Relaxed structures from a DFT study of one N2 molecule in borophosphosilicate glass with three B and two P to 14 Si (modelled as Si28B6P4O75)

They can include metastable forms, forms that only their symmetry keeps from distorting, and reference structures, such as a clean host or a free molecule. Many lattices were held, and may come from another functional. Learned potentials proposed many of the starting structures, and made any amorphous part.

A cell of the film with one added N2 (6 B, 2 N, 75 O, 4 P and 28 Si atoms), relaxed in r2SCAN+rVV10:
115
Lattice="11.4951 -0.2187 0.25 -0.2227 11.9696 -0.2084 0.2532 -0.2089 11.893" pbc="T T T"
B 1.728 1.504 0.124
O 4.803 7.065 0.248
O 1.973 2.837 0.327
O 6.549 5.19 0.547
O 3.938 4.596 0.621
O 11.293 10.053 0.848
O 5.267 9.57 0.919
Si 5.076 5.679 1.025
O 1.058 0.755 1.054
O 4.562 1.364 1.099
O 8.633 3.628 1.134
Si 2.739 3.785 1.38
N 10.125 6.243 1.615
Si 0.634 11.296 1.556
N 9.218 6.788 1.961
O 2.051 10.675 2.02
O 1.751 4.81 2.109
B 4.447 2.01 2.32
O 6.391 11.576 2.264
Si 5.701 10.126 2.365
O 7.916 1.704 2.503
O 3.448 2.886 2.538
P 8.52 3.143 2.599
O 5.06 5.906 2.614
O 10.042 2.821 2.891
O 6.78 9.153 3.102
O 11.2 11.206 3.112
O 4.382 10.347 3.244
Si 6.72 0.955 3.313
O 5.363 1.809 3.298
O 7.821 4.018 3.526
Si 2.815 10.623 3.456
O 8.659 10.555 3.516
Si 1.507 5.402 3.582
O 1.964 6.952 3.593
B 7.999 9.354 3.705
O 0.605 2.381 3.906
O 11.424 5.15 4.135
Si 9.966 11.304 4.11
Si 5.183 6.306 4.171
P 10.661 2.274 4.265
O 2.802 0.1 4.366
O 4.329 7.669 4.443
O 2.269 9.405 4.367
O 9.87 0.945 4.533
O 8.558 8.395 4.497
O 6.698 6.556 4.587
Si 2.734 7.89 4.655
O 2.287 4.62 4.763
O 7.103 0.782 4.889
O 4.601 5.124 5.099
O 9.175 5.867 5.125
Si 8.072 7.023 5.235
O 10.067 3.274 5.321
Si 10.419 4.906 5.357
B 3.448 4.514 5.483
O 10.291 10.669 5.553
B 2.769 0.377 5.706
O 2.216 1.516 6.208
O 2.348 7.453 6.16
P 6.32 0.805 6.255
O 5.102 1.594 6.28
O 5.857 11.245 6.297
O 2.967 11.346 6.344
O 3.44 3.84 6.664
O 11.082 5.217 6.783
O 7.902 7.36 6.804
O 8.078 10.146 7.018
Si 9.606 10.7 7.014
O 7.401 1.235 7.294
Si 2.427 2.727 7.253
Si 6.518 10.294 7.443
O 0.982 3.416 7.542
O 5.627 8.967 7.573
O 9.824 0.294 7.683
B 2.61 11.36 7.652
Si 0.39 4.885 7.832
Si 2.183 7.351 7.759
O 10.471 9.765 7.993
O 1.303 11.125 7.979
O 1.574 5.922 8.175
O 1.15 8.506 8.205
Si 8.712 1.302 8.278
Si 7.772 6.807 8.303
O 9.164 2.828 8.353
O 8.416 5.339 8.36
O 3.623 7.523 8.47
Si 0.411 9.894 8.47
O 3.508 11.679 8.627
O 2.967 2.211 8.692
O 6.201 6.734 8.74
Si 5.132 7.963 8.766
O 6.424 11.012 8.871
Si 9.235 4.221 9.176
O 10.798 4.611 9.293
O 8.55 7.846 9.293
Si 3.474 1.068 9.697
O 8.38 0.795 9.784
O 0.132 10.069 10.066
Si 7.359 11.45 10.1
O 5.235 8.663 10.236
O 4.867 1.495 10.378
O 8.35 10.237 10.49
O 8.536 4.095 10.614
Si 8.563 8.64 10.702
O 2.381 0.714 10.849
O 0.924 7.972 11.313
O 6.639 -0.102 11.54
O 9.975 8.437 11.48
P 11.49 8.866 11.53
O 7.398 8.024 11.629
Si 5.763 1.253 11.689
Si 5.781 8.22 11.704
O 6.781 2.48 11.816
Si 7.713 3.767 11.936

A cell of the film with one added N2 (6 B, 2 N, 75 O, 4 P and 28 Si atoms), relaxed in r2SCAN+rVV10:
115
Lattice="11.4951 -0.2187 0.25 -0.2227 11.9696 -0.2084 0.2532 -0.2089 11.893" pbc="T T T"
B 1.768 1.511 0.165
O 1.966 2.855 0.348
O 4.746 7.112 0.262
O 6.5 5.241 0.498
O 3.902 4.639 0.642
O 5.215 9.604 0.946
O 11.299 10.087 0.865
Si 5.043 5.724 1.025
O 1.142 0.755 1.116
O 4.524 1.393 1.108
O 8.576 3.749 1.219
Si 2.715 3.815 1.402
Si 0.651 11.297 1.594
O 1.713 4.829 2.126
O 2.047 10.642 2.07
B 4.42 2.035 2.334
O 6.381 11.592 2.267
Si 5.681 10.148 2.387
O 7.883 1.74 2.496
O 3.434 2.923 2.561
O 5.083 5.942 2.616
P 8.47 3.183 2.655
O 9.998 2.863 2.921
O 6.766 9.165 3.105
O 11.194 11.222 3.134
Si 6.699 0.975 3.311
O 5.335 1.816 3.307
O 4.383 10.371 3.297
Si 2.81 10.624 3.505
O 8.651 10.554 3.528
O 7.762 3.993 3.631
Si 1.468 5.419 3.6
O 1.941 6.964 3.617
B 7.985 9.356 3.712
O 0.579 2.393 3.892
O 11.383 5.178 4.146
Si 9.951 11.318 4.119
Si 5.165 6.308 4.185
P 10.637 2.291 4.275
O 2.778 0.103 4.402
O 2.267 9.41 4.422
O 9.845 0.96 4.533
O 4.309 7.666 4.466
O 8.539 8.38 4.49
O 6.666 6.56 4.649
Si 2.717 7.888 4.688
O 2.237 4.627 4.782
O 7.082 0.793 4.886
O 4.562 5.107 5.072
O 9.14 5.862 5.168
Si 8.052 7.03 5.271
O 10.067 3.28 5.353
Si 10.399 4.917 5.382
B 3.41 4.513 5.482
O 10.267 10.694 5.569
B 2.741 0.381 5.743
P 6.292 0.818 6.247
O 2.185 1.519 6.243
O 2.33 7.439 6.188
O 5.067 1.596 6.266
O 5.837 11.257 6.297
O 2.929 11.347 6.382
O 3.411 3.847 6.668
O 11.073 5.236 6.803
O 7.905 7.388 6.841
O 8.055 10.163 7.033
Si 9.582 10.724 7.029
O 7.368 1.262 7.284
Si 2.401 2.741 7.275
Si 6.49 10.308 7.447
O 0.956 3.429 7.563
O 5.596 8.982 7.574
O 9.789 0.316 7.702
B 2.598 11.378 7.697
Si 2.161 7.357 7.788
Si 0.369 4.897 7.857
O 10.46 9.793 7.999
O 1.302 11.135 8.059
O 1.554 5.93 8.213
O 1.126 8.515 8.222
Si 8.669 1.329 8.277
Si 7.762 6.839 8.343
O 9.128 2.852 8.359
O 8.387 5.363 8.412
O 3.602 7.537 8.496
Si 0.387 9.902 8.498
O 3.515 11.724 8.644
O 2.948 2.245 8.718
O 6.19 6.776 8.774
Si 5.107 7.993 8.783
O 6.384 11.015 8.878
Si 9.212 4.231 9.203
O 10.773 4.626 9.313
O 8.545 7.87 9.339
Si 3.477 1.107 9.718
O 8.305 0.824 9.775
O 0.068 10.057 10.087
Si 7.313 11.469 10.105
O 5.196 8.708 10.249
O 4.869 1.557 10.392
O 8.321 10.27 10.502
O 8.535 4.073 10.649
Si 8.531 8.675 10.744
O 2.404 0.727 10.882
N 10.839 1.709 11.115
O 0.863 7.969 11.347
O 6.599 -0.082 11.55
O 9.92 8.476 11.567
P 11.446 8.876 11.571
Si 5.746 1.286 11.712
O 7.347 8.07 11.654
Si 5.731 8.265 11.72
N 10.386 1.078 11.911
O 6.779 2.496 11.887
Si 7.686 3.806 11.968

A cell of the film with one added N2 (6 B, 2 N, 75 O, 4 P and 28 Si atoms), relaxed in r2SCAN+rVV10:
115
Lattice="11.4951 -0.2187 0.25 -0.2227 11.9696 -0.2084 0.2532 -0.2089 11.893" pbc="T T T"
B 1.692 1.572 0.137
O 1.939 2.907 0.328
O 4.762 7.14 0.27
O 3.894 4.671 0.631
O 6.508 5.264 0.56
O 11.253 10.144 0.837
O 5.224 9.648 0.925
Si 5.035 5.75 1.039
O 1.029 0.832 1.079
O 4.53 1.441 1.11
O 8.591 3.691 1.141
Si 2.697 3.856 1.386
Si 0.592 11.366 1.565
N 9.538 6.587 1.894
O 2.003 10.735 2.032
O 1.701 4.873 2.115
N 10.274 7.344 2.242
B 4.405 2.083 2.332
O 6.344 11.646 2.286
Si 5.654 10.196 2.375
O 7.865 1.777 2.516
O 3.405 2.957 2.546
P 8.474 3.216 2.607
O 5.019 5.967 2.629
O 9.995 2.887 2.901
O 6.734 9.216 3.103
O 11.149 11.271 3.115
Si 6.672 1.028 3.33
O 5.312 1.877 3.317
O 4.334 10.407 3.255
O 7.778 4.092 3.534
O 8.609 10.619 3.529
Si 2.767 10.683 3.467
Si 1.465 5.458 3.595
O 1.924 7.007 3.607
B 7.95 9.418 3.712
O 0.556 2.442 3.918
O 11.382 5.204 4.146
Si 9.919 11.367 4.116
Si 5.139 6.368 4.187
P 10.611 2.337 4.274
O 2.753 0.16 4.375
O 2.224 9.466 4.382
O 9.82 1.008 4.54
O 4.286 7.732 4.454
O 8.51 8.449 4.493
O 6.653 6.616 4.607
Si 2.692 7.95 4.667
O 2.245 4.673 4.772
O 7.058 0.855 4.906
O 4.556 5.188 5.116
O 9.134 5.931 5.143
Si 8.029 7.086 5.25
O 10.019 3.335 5.333
Si 10.377 4.966 5.369
B 3.404 4.574 5.497
O 10.246 10.733 5.558
B 2.724 0.442 5.714
O 2.17 1.581 6.213
O 2.308 7.51 6.171
P 6.278 0.88 6.274
O 5.063 1.672 6.3
O 5.81 11.32 6.316
O 2.934 11.418 6.354
O 3.393 3.903 6.68
O 11.048 5.276 6.792
O 7.864 7.435 6.816
O 8.032 10.217 7.022
Si 9.562 10.767 7.019
O 7.362 1.306 7.311
Si 2.383 2.785 7.266
Si 6.474 10.366 7.457
O 0.939 3.475 7.562
O 5.584 9.039 7.585
O 9.784 0.36 7.69
B 2.568 11.419 7.66
Si 0.352 4.947 7.844
Si 2.143 7.412 7.77
O 10.424 9.824 7.993
O 1.257 11.183 7.972
O 1.538 5.982 8.188
O 1.104 8.564 8.21
Si 8.677 1.371 8.29
Si 7.731 6.876 8.314
O 9.129 2.896 8.367
O 8.376 5.408 8.364
O 3.581 7.592 8.482
Si 0.365 9.954 8.468
O 3.458 11.727 8.645
O 2.924 2.26 8.7
O 6.159 6.803 8.747
Si 5.09 8.032 8.776
O 6.388 11.08 8.887
Si 9.195 4.292 9.185
O 10.758 4.684 9.303
O 8.507 7.912 9.308
Si 3.431 1.12 9.709
O 8.349 0.862 9.796
O 0.084 10.133 10.062
Si 7.325 11.52 10.115
O 5.196 8.729 10.248
O 4.825 1.548 10.386
O 8.313 10.304 10.504
O 8.496 4.175 10.623
Si 8.524 8.707 10.716
O 2.338 0.773 10.864
O 0.888 8.05 11.327
O 9.936 8.503 11.492
P 11.45 8.94 11.534
O 6.609 -0.026 11.556
O 7.358 8.096 11.648
Si 5.727 1.326 11.697
Si 5.741 8.292 11.716
O 6.736 2.561 11.809
Si 7.674 3.844 11.945

A cell of the film with one added N2 (6 B, 2 N, 75 O, 4 P and 28 Si atoms), relaxed in r2SCAN+rVV10:
115
Lattice="11.4951 -0.2187 0.25 -0.2227 11.9696 -0.2084 0.2532 -0.2089 11.893" pbc="T T T"
Si 7.413 3.949 0.109
B 1.744 1.441 0.202
O 4.719 7.043 0.299
O 1.945 2.784 0.387
O 6.476 5.174 0.528
O 3.879 4.569 0.677
O 11.279 10.013 0.9
O 5.189 9.535 0.983
O 4.506 1.331 1.144
Si 5.02 5.655 1.059
O 1.114 0.685 1.151
O 8.552 3.684 1.258
Si 2.693 3.746 1.439
Si 0.627 11.226 1.629
O 2.025 10.576 2.105
O 1.689 4.76 2.161
O 6.36 11.522 2.302
B 4.4 1.969 2.371
Si 5.657 10.079 2.423
O 7.86 1.67 2.527
O 3.415 2.857 2.599
O 5.064 5.869 2.65
P 8.447 3.112 2.691
O 9.975 2.793 2.956
O 6.74 9.094 3.142
O 11.171 11.149 3.169
Si 6.678 0.905 3.346
O 5.313 1.745 3.345
O 4.36 10.308 3.335
Si 2.786 10.557 3.542
Si 1.441 5.352 3.634
O 1.915 6.896 3.65
O 8.627 10.481 3.562
O 7.738 3.918 3.671
B 7.961 9.284 3.747
O 0.557 2.322 3.926
O 11.356 5.11 4.176
Si 5.141 6.237 4.219
Si 9.927 11.246 4.153
P 10.615 2.22 4.309
O 2.75 0.034 4.442
O 4.285 7.596 4.494
O 8.514 8.308 4.525
O 2.244 9.341 4.456
O 9.823 0.889 4.566
O 6.64 6.489 4.688
Si 2.694 7.819 4.72
O 2.206 4.56 4.819
O 7.061 0.722 4.921
O 4.533 5.037 5.105
O 9.113 5.789 5.205
Si 8.026 6.959 5.308
O 10.047 3.209 5.388
Si 10.375 4.847 5.415
B 3.38 4.445 5.517
O 10.242 10.624 5.603
B 2.711 0.311 5.783
O 2.31 7.368 6.22
P 6.269 0.751 6.282
O 2.158 1.451 6.283
O 5.045 1.53 6.298
O 5.812 11.191 6.335
O 2.896 11.276 6.423
O 3.384 3.779 6.703
O 11.054 5.169 6.833
O 7.883 7.32 6.877
O 8.031 10.097 7.069
Si 9.559 10.656 7.063
O 7.346 1.197 7.318
Si 2.375 2.674 7.314
Si 6.467 10.241 7.483
O 0.93 3.362 7.605
O 5.574 8.914 7.609
O 9.767 0.249 7.735
B 2.571 11.312 7.739
Si 2.14 7.291 7.819
Si 0.346 4.834 7.89
O 10.438 9.726 8.032
O 1.277 11.076 8.111
O 1.53 5.866 8.247
Si 8.647 1.261 8.312
O 1.109 8.454 8.25
O 9.109 2.783 8.398
O 8.358 5.292 8.446
Si 7.739 6.77 8.379
O 3.58 7.469 8.528
Si 0.363 9.835 8.535
O 3.495 11.659 8.68
O 2.925 2.178 8.756
O 6.167 6.71 8.812
Si 5.084 7.926 8.819
O 6.36 10.946 8.915
Si 9.19 4.165 9.238
O 10.748 4.57 9.343
O 8.525 7.797 9.377
O 8.283 0.753 9.808
Si 3.455 1.041 9.756
O 0.038 9.98 10.123
Si 7.291 11.399 10.141
O 5.169 8.64 10.285
O 4.848 1.492 10.429
O 8.296 10.198 10.538
O 8.519 4.009 10.687
Si 8.506 8.603 10.781
O 2.382 0.658 10.919
N 10.851 1.733 11.093
O 0.833 7.891 11.382
O 6.577 -0.149 11.585
O 9.892 8.405 11.611
P 11.418 8.801 11.608
Si 5.726 1.22 11.747
O 7.321 8 11.69
Si 5.704 8.196 11.756
N 10.411 1.053 11.856
O 6.762 2.428 11.918

A cell of the film with one added N2 (6 B, 2 N, 75 O, 4 P and 28 Si atoms), relaxed in r2SCAN+rVV10:
115
Lattice="11.787 -0.1262 0.1582 -0.1263 11.8653 0.0899 0.1592 0.0905 11.5547" pbc="T T T"
Si 10.947 9.629 0.243
Si 3.938 11.693 0.215
O 9.709 10.623 0.489
O 4.915 1.115 0.593
Si 5.151 2.691 0.559
O 8.354 0.89 0.804
N 10.462 5.809 0.759
O 1.617 3.485 0.926
O 8.463 3.238 1.191
Si 5.646 7.271 1.328
O 3.818 10.678 1.458
B 8.624 1.934 1.633
O 4.615 8.457 1.616
O 11.29 8.825 1.585
O 5.008 5.854 1.844
O 0.037 0.176 1.86
O 5.407 3.4 2.023
O 7.073 7.592 1.983
B 4.167 9.604 2.208
P 2.241 3.182 2.339
O 2.958 1.925 2.453
O 3.178 4.457 2.593
P 4.77 4.627 2.777
B 8.114 7.341 2.814
O 8.974 1.748 2.92
B 11.507 8.8 2.906
O 8.502 6.066 3.059
O 1.062 3.381 3.316
O 0.073 7.748 3.314
O 8.774 8.399 3.417
P 11.676 11.473 3.495
O 4.021 9.663 3.575
O 8.333 11.024 3.572
O 10.46 4.388 3.664
O 11.425 9.929 3.725
Si 9.097 0.556 3.996
O 1.201 11.858 4.129
O 5.192 4.776 4.152
O 6.494 9.205 4.224
O 10.689 0.278 4.297
Si 0.065 4.231 4.283
Si 9.324 5.391 4.273
Si 8.057 9.584 4.261
O 0.764 5.639 4.7
Si 5.039 9.532 4.823
Si 11.719 6.921 4.922
O 10.164 6.494 5.142
O 8.284 4.613 5.209
O 8.383 1.06 5.322
Si 1.773 0.058 5.611
O 5.152 10.899 5.649
O 3.261 0.671 5.7
O 11.499 3.211 5.734
O 8.565 9.701 5.795
O 0.434 8.046 5.899
O 4.606 8.38 5.858
O 5.838 1.479 6.117
Si 4.717 0.335 6.323
O 0.747 1.042 6.348
O 1.555 10.435 6.313
Si 7.407 1.436 6.548
Si 7.8 4.421 6.736
Si 0.422 2.555 6.793
O 6.301 4.993 6.927
Si 1.184 9.002 6.961
B 8.541 9.068 7.012
O 7.839 2.864 7.121
O 1.808 3.319 7.116
O 8.551 7.711 7.087
Si 4.131 8.194 7.393
O 2.527 8.251 7.421
O 7.603 0.3 7.674
O 8.812 5.207 7.713
O 4.56 0.057 7.909
O 4.627 6.776 7.922
O 4.034 4.226 8.097
Si 5.235 5.3 8.083
O 0.204 9.163 8.238
O 8.514 9.78 8.172
O 10.219 -0.014 8.291
O 11.283 2.365 8.275
Si 8.982 6.692 8.285
Si 2.451 4.081 8.361
O 4.727 9.342 8.382
O 1.75 5.544 8.579
Si 8.567 11.335 8.606
O 10.515 6.887 8.731
Si 4.177 10.714 9.045
O 0.879 0.587 9.212
Si 11.156 1.006 9.155
O 2.572 10.574 9.278
O 5.978 5.249 9.523
Si 11.487 7.933 9.479
O 8.01 6.95 9.559
O 2.182 3.271 9.765
B 1.692 6.16 9.807
O 0.97 7.292 9.981
O 8.895 3.469 10.175
Si 1.621 11.479 10.243
O 8.213 11.493 10.178
Si 6.909 6.188 10.438
O 4.832 11.059 10.492
O 10.478 1.106 10.62
O 10.661 8.655 10.656
O 2.368 5.606 10.888
Si 2.614 4.014 11.137
O 0.662 10.533 11.097
O 2.76 0.402 11.158
O 6.674 2.949 11.249
Si 9.332 0.143 11.26
P 8.04 3.708 11.323
O 6.017 7.225 11.289
O 4.157 3.659 11.42
O 7.634 5.209 11.553
N 11.155 5.121 11.725

A cell of the film with one added N2 (6 B, 2 N, 75 O, 4 P and 28 Si atoms), relaxed in r2SCAN+rVV10:
115
Lattice="11.787 -0.1262 0.1582 -0.1263 11.8653 0.0899 0.1592 0.0905 11.5547" pbc="T T T"
Si 3.956 11.719 0.22
Si 10.902 9.614 0.257
O 4.928 1.164 0.542
Si 5.196 2.733 0.513
O 9.666 10.618 0.458
O 8.351 0.911 0.808
O 1.653 3.477 0.915
N 2.095 8.005 0.919
O 8.494 3.262 1.18
Si 5.731 7.31 1.342
O 3.891 10.741 1.496
B 8.624 1.958 1.632
N 2.057 7.138 1.614
O 4.792 8.563 1.639
O 11.157 8.818 1.625
O 5.044 5.926 1.896
O 7.186 7.586 1.95
O 11.764 0.046 2.025
O 5.46 3.455 1.97
B 4.247 9.662 2.232
P 2.285 3.19 2.33
O 2.999 1.933 2.451
O 3.224 4.466 2.562
P 4.81 4.649 2.765
B 8.19 7.346 2.827
O 8.942 1.771 2.926
B 11.386 8.806 2.947
O 8.602 6.075 3.05
O 1.11 3.4 3.31
O 11.734 7.632 3.52
O 8.797 8.405 3.48
P 11.624 11.479 3.505
O 4.024 9.674 3.592
O 8.309 11.035 3.571
O 10.486 4.357 3.686
O 11.346 9.944 3.752
Si 9.061 0.574 3.998
O 5.224 4.745 4.148
O 1.165 11.841 4.12
O 6.49 9.188 4.231
O 10.655 0.308 4.31
Si 0.106 4.229 4.286
Si 9.346 5.356 4.289
Si 8.045 9.601 4.278
O 0.781 5.653 4.692
Si 5.039 9.524 4.842
Si 11.693 6.906 4.96
O 8.256 4.588 5.178
O 10.162 6.424 5.221
O 8.333 1.078 5.315
Si 1.761 0.025 5.596
O 3.25 0.636 5.67
O 11.559 3.204 5.74
O 5.168 10.887 5.677
O 8.534 9.762 5.814
O 0.42 8.03 5.93
O 4.596 8.372 5.874
O 5.796 1.48 6.138
Si 4.692 0.318 6.331
O 0.731 0.992 6.349
O 1.56 10.405 6.304
Si 7.369 1.446 6.551
Si 7.768 4.428 6.71
Si 0.455 2.515 6.79
O 6.274 5.013 6.903
Si 1.178 8.989 6.981
B 8.502 9.102 7.016
O 7.798 2.876 7.122
O 1.873 3.222 7.104
O 8.488 7.743 7.056
O 2.517 8.236 7.444
Si 4.121 8.188 7.411
O 7.582 0.308 7.67
O 8.774 5.229 7.678
O 4.501 0.041 7.914
O 4.609 6.77 7.945
O 4.05 4.21 8.111
Si 5.234 5.301 8.087
Si 8.939 6.718 8.241
O 8.495 9.792 8.19
O 10.202 -0.003 8.294
O 11.324 2.349 8.281
Si 2.471 4.02 8.348
O 0.205 9.168 8.261
O 4.717 9.337 8.397
O 1.714 5.463 8.526
Si 8.547 11.354 8.609
O 10.471 6.923 8.672
Si 4.155 10.702 9.065
O 0.868 0.541 9.24
Si 11.161 0.994 9.163
O 2.559 10.533 9.33
O 5.994 5.252 9.518
O 7.988 6.982 9.529
Si 11.453 7.918 9.466
B 1.644 6.092 9.746
O 2.211 3.211 9.755
O 0.906 7.207 9.933
O 8.964 3.51 10.171
O 8.182 11.535 10.175
Si 1.606 11.444 10.29
Si 6.918 6.204 10.429
O 4.832 11.071 10.495
O 10.473 1.113 10.623
O 10.652 8.626 10.669
O 2.337 5.559 10.825
Si 2.634 3.987 11.112
O 2.751 0.378 11.192
O 6.725 2.978 11.21
O 0.637 10.512 11.153
Si 9.314 0.161 11.255
P 8.093 3.74 11.307
O 6.032 7.23 11.297
O 4.192 3.7 11.388
O 7.673 5.238 11.537

A cell of the film with one added N2 (6 B, 2 N, 75 O, 4 P and 28 Si atoms), relaxed in r2SCAN+rVV10:
115
Lattice="11.787 -0.1262 0.1582 -0.1263 11.8653 0.0899 0.1592 0.0905 11.5547" pbc="T T T"
Si 10.931 9.627 0.25
Si 3.943 11.701 0.234
O 4.902 1.169 0.497
Si 5.143 2.744 0.488
O 9.712 10.642 0.504
O 8.375 0.936 0.779
O 1.579 3.447 0.893
O 8.441 3.268 1.234
Si 5.612 7.31 1.334
O 3.864 10.769 1.549
B 8.669 1.958 1.63
O 4.605 8.525 1.598
O 11.259 8.814 1.592
O 0.091 0.176 1.879
O 4.935 5.918 1.861
O 5.366 3.468 1.951
O 7.032 7.604 2.014
B 4.173 9.646 2.249
P 2.207 3.177 2.31
O 2.951 1.937 2.431
O 3.12 4.474 2.539
P 4.708 4.654 2.743
B 8.1 7.354 2.811
O 9.135 1.742 2.876
B 11.527 8.793 2.905
N 6.254 0.99 2.982
O 8.536 6.084 3.006
O 1.031 3.365 3.291
O 0.091 7.738 3.31
N 5.307 0.642 3.448
O 8.753 8.402 3.429
P -0.053 11.594 3.354
O 8.414 11.026 3.546
O 4.011 9.639 3.618
O 10.44 4.384 3.665
O 11.488 9.921 3.727
Si 9.168 0.563 3.971
O 5.12 4.75 4.127
O 1.259 11.853 4.148
O 6.492 9.306 4.219
O 10.746 0.26 4.325
Si 0.047 4.217 4.272
Si 9.317 5.41 4.251
Si 8.069 9.616 4.256
O 0.755 5.619 4.694
Si 11.726 6.911 4.916
Si 5.036 9.518 4.865
O 10.164 6.503 5.127
O 8.241 4.671 5.181
O 8.383 1.073 5.261
Si 1.791 0.05 5.642
O 11.483 3.191 5.721
O 3.27 0.67 5.799
O 8.568 9.725 5.794
O 5.094 10.824 5.789
O 0.445 8.027 5.901
O 4.664 8.313 5.869
O 5.855 1.433 6.16
O 0.744 1.033 6.349
O 1.552 10.424 6.327
Si 4.721 0.309 6.414
Si 7.441 1.428 6.522
Si 7.779 4.434 6.71
Si 0.422 2.549 6.78
O 6.27 4.968 6.932
Si 1.19 8.986 6.965
B 8.527 9.075 7.001
O 7.861 2.871 7.067
O 1.804 3.329 7.085
O 8.492 7.718 7.06
O 2.545 8.247 7.408
Si 4.149 8.172 7.401
O 7.678 0.304 7.648
O 8.777 5.219 7.7
O 4.591 0.058 8.008
O 4.615 6.756 7.959
O 4.019 4.212 8.12
Si 5.225 5.281 8.105
O 0.209 9.151 8.241
O 8.535 9.771 8.173
O 10.27 -0.045 8.295
O 11.301 2.354 8.275
Si 2.43 4.079 8.346
Si 8.934 6.709 8.265
O 4.739 9.32 8.396
O 1.728 5.543 8.564
Si 8.611 11.327 8.602
O 10.464 6.918 8.703
Si 4.19 10.674 9.094
O 0.914 0.567 9.209
Si 11.194 0.991 9.153
O 2.582 10.531 9.305
O 5.979 5.238 9.541
O 7.968 6.973 9.542
Si 11.445 7.936 9.473
O 2.137 3.259 9.739
B 1.635 6.144 9.798
O 0.899 7.261 9.984
O 8.955 3.518 10.232
O 8.24 11.505 10.168
Si 1.628 11.448 10.254
Si 6.893 6.205 10.447
O 10.514 1.104 10.614
O 4.829 10.989 10.555
O 10.628 8.67 10.652
O 2.291 5.586 10.886
Si 2.572 4 11.111
O 0.653 10.515 11.104
O 2.756 0.37 11.175
O 6.692 3.003 11.224
Si 9.352 0.162 11.257
O 5.997 7.24 11.297
O 4.131 3.691 11.358
P 8.063 3.753 11.353
O 7.644 5.254 11.572

A cell of the film with one added N2 (6 B, 2 N, 75 O, 4 P and 28 Si atoms), relaxed in r2SCAN+rVV10:
115
Lattice="11.787 -0.1262 0.1582 -0.1263 11.8653 0.0899 0.1592 0.0905 11.5547" pbc="T T T"
Si 3.941 11.686 0.248
Si 10.933 9.63 0.266
Si 5.202 2.678 0.469
O 9.7 10.634 0.498
O 4.936 1.114 0.569
O 8.335 0.897 0.804
O 1.656 3.437 0.906
O 8.472 3.248 1.162
Si 5.637 7.256 1.348
O 3.856 10.673 1.494
B 8.617 1.948 1.62
O 11.269 8.828 1.613
O 4.593 8.426 1.664
O 0.024 0.182 1.882
O 5.47 3.363 1.934
O 5.07 5.829 1.917
O 7.077 7.63 1.95
P 2.256 3.147 2.333
B 4.187 9.595 2.25
O 2.93 1.872 2.485
O 3.241 4.392 2.564
P 4.838 4.536 2.756
B 8.133 7.37 2.76
O 8.971 1.771 2.908
B 11.493 8.811 2.934
O 8.536 6.09 2.971
O 1.068 3.419 3.285
O 0.083 7.769 3.35
O 8.799 8.418 3.37
O 8.347 11.039 3.538
P 11.655 11.484 3.519
O 4.069 9.683 3.619
O 10.417 4.366 3.653
O 11.39 9.943 3.749
Si 9.08 0.576 3.984
O 5.285 4.571 4.13
Si 9.297 5.408 4.224
O 6.538 9.209 4.231
Si 8.098 9.599 4.234
O 1.18 11.859 4.154
O 10.67 0.304 4.313
Si 0.022 4.197 4.264
N 3.177 6.767 4.324
O 0.665 5.609 4.731
Si 11.675 6.917 4.94
Si 5.107 9.587 4.853
O 10.109 6.522 5.105
O 8.225 4.673 5.156
N 3.28 6.147 5.241
O 8.321 1.062 5.292
Si 1.766 0.033 5.633
O 5.251 10.983 5.626
O 3.261 0.626 5.719
O 11.477 3.136 5.693
O 8.629 9.721 5.761
O 0.41 7.999 5.948
O 4.709 8.487 5.951
O 5.807 1.547 6.171
Si 4.73 0.355 6.341
O 1.518 10.405 6.317
O 0.759 1.019 6.392
Si 7.392 1.478 6.541
Si 7.77 4.465 6.689
Si 0.41 2.54 6.784
O 6.264 5.011 6.897
Si 1.176 8.975 6.984
B 8.547 9.103 6.984
O 7.857 2.91 7.072
O 1.779 3.344 7.086
O 8.528 7.749 7.073
Si 4.157 8.223 7.444
O 2.551 8.262 7.413
O 7.615 0.364 7.683
O 8.772 5.25 7.674
O 4.575 0.037 7.919
O 4.637 6.794 7.951
O 4.009 4.241 8.072
Si 5.216 5.305 8.072
O 8.491 9.822 8.138
O 10.226 -0.007 8.304
O 11.284 2.369 8.277
Si 2.429 4.089 8.339
Si 8.934 6.724 8.273
O 0.221 9.132 8.28
O 4.727 9.335 8.475
O 1.721 5.544 8.585
Si 8.564 11.367 8.601
O 10.46 6.907 8.743
Si 4.172 10.723 9.081
Si 11.154 1.018 9.172
O 0.873 0.604 9.26
O 2.565 10.6 9.298
O 5.965 5.224 9.509
O 7.943 6.975 9.536
Si 11.454 7.915 9.511
O 2.184 3.258 9.736
B 1.654 6.131 9.826
O 0.904 7.237 10.031
O 8.967 3.526 10.158
O 8.206 11.498 10.176
Si 1.612 11.484 10.28
Si 6.872 6.184 10.428
O 4.829 11.064 10.521
O 10.459 1.122 10.629
O 10.637 8.653 10.685
O 2.351 5.572 10.891
Si 2.634 3.984 11.113
O 0.653 10.523 11.119
O 2.753 0.387 11.21
O 6.726 2.936 11.161
Si 9.319 0.148 11.264
P 8.079 3.727 11.287
O 5.961 7.186 11.303
O 4.188 3.642 11.36
O 7.629 5.213 11.53
